Relaxed structures from a DFT study of a recoiling O atom in SiO2; α-quartz structure, bonded to 2 Si, 180-atom cell at 0 K, 48° from pointing at a bonded neighbour, on a line that passes 0.6 Å from the O atom 4.5 Å ahead

They can include metastable forms, forms that only their symmetry keeps from distorting, and reference structures, such as a clean host or a free molecule. Many lattices were held, and may come from another functional. Learned potentials proposed many of the starting structures, and made any amorphous part.

A supercell after a recoil (120 O and 60 Si atoms), relaxed in r2SCAN:
180
Lattice="2.4538 -12.7503 5.4025 12.269 4.2501 -5.4025 -4.9076 8.5002 10.8049" pbc="T T T"
O 10.606 5.043 -2.899
O 8.69 3.229 -2.622
O 11.176 -1.169 -2.399
Si 7.219 0.014 -1.85
Si 9.606 4.323 -1.857
Si 12.016 0.033 -1.728
O 6.251 1.147 -1.216
O 8.623 5.41 -1.171
O 10.986 1.109 -1.104
O 8.17 -0.58 -0.684
O 3.327 -0.526 -0.663
O 10.513 3.649 -0.699
O 5.72 3.674 -0.637
Si 11.159 -6.151 0.002
Si 8.721 -1.938 -0.008
Si 6.233 2.263 -0.038
Si 11.068 2.303 -0.012
Si 8.689 6.568 -0.039
O 5.366 -1.645 0.528
O 7.729 2.481 0.542
O 12.654 -5.945 0.578
O 3.011 -2.946 0.62
O 10.217 -1.691 0.563
O 2.824 2.624 0.692
O 10.174 -6.58 1.218
O 7.77 -2.38 1.229
O 12.664 -2.408 1.234
O 5.263 1.747 1.155
O 7.76 6.141 1.214
O 10.177 1.904 1.277
Si 8.682 -6.394 1.814
Si 13.647 -6.396 1.775
Si 11.161 -2.192 1.786
O 2.786 -2.11 1.795
Si 6.271 -2.131 1.788
Si 3.813 2.019 1.823
Si 8.666 2.093 1.807
Si 6.271 6.307 1.815
Si 1.151 -2.072 2.001
O 10.613 -3.595 2.369
O 5.699 -3.502 2.411
O 3.199 0.646 2.413
O 5.799 4.878 2.413
O 8.189 9.155 2.448
O 8.155 -7.779 2.455
O 0.632 -3.499 2.524
O 8.172 0.707 2.461
O 6.333 -9.608 2.941
O 8.636 3.251 2.942
O 3.854 -5.275 3
O 8.682 -5.27 2.981
O 11.152 -1.091 2.977
O 6.275 -1.017 2.967
O 3.948 3.094 3.025
O 6.278 7.421 2.997
O 1.105 -0.908 3.117
Si 7.231 -8.441 3.61
Si 9.688 -4.154 3.576
Si 4.815 -4.129 3.613
Si 7.221 0.117 3.626
Si 2.232 0.151 3.619
Si 4.858 4.295 3.598
Si 9.644 4.352 3.568
Si 7.226 8.575 3.622
Si 2.387 -8.361 3.681
O 8.81 -2.965 4.219
O 1.406 1.405 4.191
O 3.895 5.455 4.156
O 8.75 5.529 4.214
O 6.311 9.778 4.193
O 6.268 -7.328 4.283
O 1.525 -7.154 4.317
O 3.901 -3.006 4.318
O 6.304 1.286 4.255
O 3.252 7.915 4.543
O 5.811 -4.763 4.721
O 10.647 -4.792 4.712
O 3.15 -0.498 4.78
O 8.15 -0.478 4.811
O 0.744 3.826 4.849
O 5.765 3.783 4.835
O 8.107 7.986 4.845
O 3.278 -8.988 4.878
O 0.733 -4.728 4.852
Si 3.831 6.608 5.285
Si 3.831 -10.399 5.435
Si 6.257 -6.156 5.408
Si 8.685 -1.88 5.41
Si 3.756 -1.848 5.429
Si 1.331 2.44 5.423
Si 8.67 6.59 5.434
Si 6.247 10.842 5.409
Si 1.385 -6.06 5.501
Si 6.248 2.373 5.455
O 0.321 -1.737 5.9
O -2.065 2.512 5.899
O 0.343 6.754 5.949
O 7.738 -5.965 6.03
O 5.267 6.901 5.979
O 10.113 -1.625 6.119
O 5.198 -1.489 6.067
O 7.691 2.623 6.127
O 2.796 2.679 6.057
O 2.801 -5.681 6.193
O 7.644 -2.436 6.511
O 2.85 6.125 6.468
O 2.827 -10.999 6.555
O 5.237 -6.557 6.599
O 2.767 -2.4 6.59
O 0.37 1.805 6.565
O 5.229 1.826 6.585
O 10.152 1.889 6.616
O 7.675 6.02 6.579
O 5.256 10.269 6.554
Si 1.262 -2.194 7.138
Si -1.123 2.045 7.132
Si 1.38 6.259 7.096
Si 3.755 10.521 7.102
Si 6.201 -2.134 7.166
Si 3.756 2.057 7.204
Si 6.195 6.289 7.167
Si 11.116 -2.16 7.27
Si 8.703 2.132 7.288
Si 3.87 -6.099 7.364
O 5.604 -3.541 7.675
O 3.181 0.644 7.736
O 0.999 4.783 7.651
O 5.596 4.897 7.735
O 0.729 -3.578 7.782
O -1.682 0.682 7.787
O 3.241 9.162 7.803
O 8.182 0.743 7.93
O 3.302 -7.415 8.124
O 1.532 -9.43 8.227
O 1.252 -1.063 8.298
O -1.064 3.199 8.272
O 1.4 7.346 8.302
O 6.349 -1.099 8.397
O 3.825 3.089 8.448
O 8.775 3.26 8.451
Si 4.688 -4.324 8.77
Si 0 4.284 8.82
Si 2.281 0.013 8.929
Si -0.171 -4.179 8.988
Si 4.764 4.287 8.988
Si 2.312 -8.29 9.052
Si 7.226 0.082 9.057
O -0.792 5.616 9.26
O 3.702 -3.255 9.523
O 1.194 -7.322 9.702
O -1.111 -3.056 9.668
O 1.4 1.152 9.658
O 6.224 1.184 9.681
O 3.817 5.408 9.662
O 3.273 -0.691 9.995
O 0.829 -4.768 10.12
O -1.68 -0.54 10.117
O 0.839 3.686 10.065
O 5.794 3.731 10.107
O 8.151 -0.494 10.258
Si -0.92 6.562 10.551
Si 3.75 -2.086 10.657
Si 1.277 -6.154 10.816
Si -1.149 -1.901 10.803
Si 1.347 2.322 10.773
O 5.24 -1.864 11.257
O 0.325 -1.639 11.416
O 2.813 2.573 11.401
O -2.145 2.566 11.489
O -4.559 6.838 11.47
O 2.774 -2.484 11.889
O 0.32 -6.57 12.042
O 0.347 1.891 11.967
Si 1.329 -2.203 12.556
Si -1.107 2.103 12.639
O 0.784 -3.603 13.165
O -1.566 0.7 13.303
O -1.106 -5.318 13.869
Si -0.105 -4.165 14.4
O -0.977 -2.963 15.027

A supercell after a recoil (120 O and 60 Si atoms), relaxed in r2SCAN:
180
Lattice="2.4538 -12.7503 5.4025 12.269 4.2501 -5.4025 -4.9076 8.5002 10.8049" pbc="T T T"
O 10.606 5.054 -2.903
O 8.709 3.219 -2.622
O 11.143 -1.157 -2.44
Si 9.616 4.322 -1.859
Si 7.234 0.024 -1.846
Si 11.995 0.025 -1.743
O 6.299 1.179 -1.208
O 8.623 5.395 -1.165
O 10.974 1.1 -1.1
O 8.176 -0.578 -0.677
O 3.327 -0.537 -0.657
O 10.539 3.652 -0.71
O 5.689 3.677 -0.636
Si 11.146 -6.156 -0.001
Si 8.726 -1.94 -0.011
Si 6.221 2.282 -0.023
Si 11.058 2.296 -0.012
Si 8.68 6.557 -0.036
O 5.368 -1.652 0.529
O 10.194 6.756 0.498
O 12.639 -5.942 0.573
O 3.008 -2.953 0.63
O 10.221 -1.697 0.565
O 7.672 2.574 0.626
O 2.82 2.608 0.676
O 5.241 1.714 1.136
O 10.168 -6.594 1.215
O 7.772 -2.394 1.22
O 12.666 -2.407 1.238
O 7.746 6.134 1.215
O 10.139 1.915 1.262
Si 8.675 -6.403 1.81
Si 13.637 -6.381 1.77
Si 11.164 -2.196 1.791
O 2.774 -2.112 1.799
Si 6.275 -2.143 1.784
Si 3.799 1.996 1.81
Si 8.645 2.114 1.835
Si 6.255 6.308 1.81
Si 1.138 -2.071 1.998
O 8.14 -7.788 2.447
O 10.614 -3.599 2.372
O 5.697 -3.515 2.401
O 3.181 0.628 2.406
O 5.769 4.888 2.415
O 8.188 9.138 2.44
O 0.617 -3.497 2.52
O 8.149 0.714 2.456
O 6.318 -9.617 2.936
O 3.846 -5.276 3.002
O 8.682 -5.279 2.975
O 11.155 -1.096 2.985
O 6.282 -1.035 2.967
O 3.943 3.07 3.009
O 8.654 3.235 3.002
O 6.259 7.428 2.985
O 1.084 -0.91 3.117
Si 7.211 -8.444 3.602
Si 9.686 -4.163 3.574
Si 4.809 -4.128 3.608
Si 2.216 0.145 3.617
Si 7.216 0.108 3.627
Si 4.833 4.28 3.59
Si 9.657 4.359 3.589
Si 7.215 8.574 3.612
Si 2.384 -8.366 3.651
O 8.803 -2.978 4.22
O 1.396 1.407 4.18
O 3.84 5.413 4.157
O 8.755 5.535 4.223
O 6.312 9.792 4.172
O 6.25 -7.323 4.266
O 1.529 -7.178 4.328
O 3.896 -3.003 4.309
O 6.287 1.262 4.264
O 3.262 7.9 4.53
O 5.804 -4.758 4.719
O 10.64 -4.804 4.712
O 3.325 -9.008 4.798
O 0.715 -4.752 4.83
O 3.131 -0.505 4.781
O 8.162 -0.483 4.801
O 0.727 3.826 4.843
O 5.75 3.77 4.821
O 8.09 7.989 4.84
Si 3.829 6.584 5.268
Si 3.83 -10.41 5.41
Si 6.248 -6.155 5.396
Si 3.748 -1.852 5.426
Si 8.687 -1.887 5.406
Si 1.32 2.44 5.414
Si 8.674 6.604 5.434
Si 6.246 10.844 5.398
Si 1.381 -6.068 5.495
Si 6.234 2.364 5.45
O 0.306 -1.761 5.92
O 0.348 6.769 5.945
O 5.303 6.819 5.903
O 7.73 -5.967 6.015
O 10.12 -1.645 6.11
O 5.191 -1.491 6.063
O 7.678 2.615 6.119
O 2.783 2.676 6.052
O 2.799 -5.678 6.181
O 2.815 -10.97 6.54
O 7.642 -2.43 6.509
O 2.862 6.159 6.486
O 5.262 10.257 6.541
O 5.234 -6.558 6.592
O 2.763 -2.411 6.588
O 0.363 1.797 6.555
O 5.216 1.829 6.587
O 10.143 1.889 6.608
O 7.703 6.029 6.598
Si 1.262 -2.209 7.15
Si -1.126 2.042 7.13
Si 1.383 6.283 7.1
Si 6.202 6.274 7.145
Si 3.765 10.513 7.099
Si 6.197 -2.134 7.162
Si 3.743 2.059 7.203
Si 11.122 -2.181 7.263
Si 8.692 2.126 7.28
Si 3.866 -6.098 7.355
O 1 4.805 7.646
O 5.604 -3.542 7.672
O 3.173 0.647 7.743
O 5.609 4.886 7.731
O 0.743 -3.593 7.809
O -1.688 0.682 7.79
O 3.26 9.15 7.797
O 8.178 0.736 7.926
O 3.3 -7.414 8.113
O 1.514 -9.412 8.22
O 1.255 -1.072 8.302
O -1.055 3.201 8.262
O 1.393 7.369 8.309
O 6.337 -1.099 8.395
O 3.812 3.098 8.442
O 8.76 3.257 8.44
Si 4.691 -4.328 8.767
Si 0.005 4.289 8.813
Si 2.279 0.008 8.936
Si 2.304 -8.278 9.044
Si -0.183 -4.177 9.005
Si 4.763 4.288 8.98
Si 7.217 0.081 9.052
O -0.796 5.61 9.266
O 3.709 -3.262 9.528
O -1.132 -3.039 9.648
O 3.825 5.419 9.647
O 1.2 -7.287 9.687
O 1.393 1.143 9.665
O 6.214 1.184 9.673
O 3.273 -0.697 10
O -1.651 -0.516 10.134
O 0.848 3.688 10.054
O 5.78 3.727 10.106
O 0.782 -4.743 10.182
O 8.138 -0.493 10.257
Si -0.921 6.553 10.559
Si 3.753 -2.092 10.662
Si 1.275 -6.142 10.827
Si -1.151 -1.899 10.801
Si 1.346 2.324 10.768
O 5.243 -1.868 11.26
O 0.326 -1.667 11.412
O 2.813 2.57 11.395
O -2.135 2.605 11.467
O -4.562 6.843 11.462
O 2.778 -2.493 11.894
O 0.332 -6.599 12.049
O 0.345 1.905 11.966
Si 1.329 -2.22 12.557
Si -1.115 2.121 12.623
O 0.791 -3.619 13.173
O -1.606 0.716 13.256
O -1.101 -5.339 13.861
Si -0.104 -4.188 14.4
O -0.994 -3.004 15.03
